Relaxed structures from a DFT study of gaseous PbMe4; name: tetramethyllead

They can include metastable forms and fragments. An ion may have rearranged or come apart. Learned potentials proposed many of the starting structures.

The neutral form of PbMe4 (4 C, 12 H and 1 Pb atoms, singlet), relaxed in ωB97X-D3(BJ):
17
pbc="F F F"
Pb 0 0 0
C 1.374 -1.717 -0.194
H 0.799 -2.646 -0.315
H 2.001 -1.799 0.705
H 2.023 -1.581 -1.071
C -1.297 -0.291 1.762
H -0.684 -0.355 2.673
H -1.875 -1.22 1.654
H -1.993 0.554 1.859
C -1.248 0.152 -1.815
H -1.819 -0.777 -1.955
H -0.611 0.317 -2.696
H -1.95 0.992 -1.718
C 1.171 1.856 0.246
H 1.783 1.795 1.157
H 1.832 2.001 -0.62
H 0.494 2.719 0.328

The cation of PbMe4 (4 C, 12 H and 1 Pb atoms, charge +1, doublet), relaxed in ωB97X-D3(BJ):
17
pbc="F F F"
Pb 0.163 0.046 0.488
C -0.396 2.143 0.644
H -1.48 2.247 0.509
H 0.151 2.724 -0.108
H -0.116 2.488 1.65
C -1.188 -1.48 1.248
H -0.96 -2.442 0.771
H -2.226 -1.182 1.054
H -1.025 -1.559 2.333
C 2.22 -0.482 0.017
H 2.25 -1.49 -0.417
H 2.639 0.257 -0.677
H 2.79 -0.47 0.957
C -0.675 -0.191 -2.025
H -1.715 0.099 -1.842
H 0.007 0.548 -2.459
H -0.44 -1.254 -2.142

The anion of PbMe4 (4 C, 12 H and 1 Pb atoms, charge -1, doublet), relaxed in ωB97X-D3(BJ):
17
pbc="F F F"
Pb 0.019 -0.546 0.426
C 1.838 -1.706 -0.727
H 1.482 -2.691 -1.067
H 2.689 -1.815 -0.037
H 2.102 -1.062 -1.583
C -1.779 0.221 1.901
H -1.376 0.354 2.918
H -2.593 -0.521 1.897
H -2.115 1.183 1.479
C -1.157 -0.135 -1.494
H -1.802 -0.988 -1.766
H -0.454 0.053 -2.325
H -1.794 0.756 -1.356
C 1.101 1.47 0.437
H 1.789 1.557 1.296
H 1.687 1.581 -0.493
H 0.363 2.288 0.494
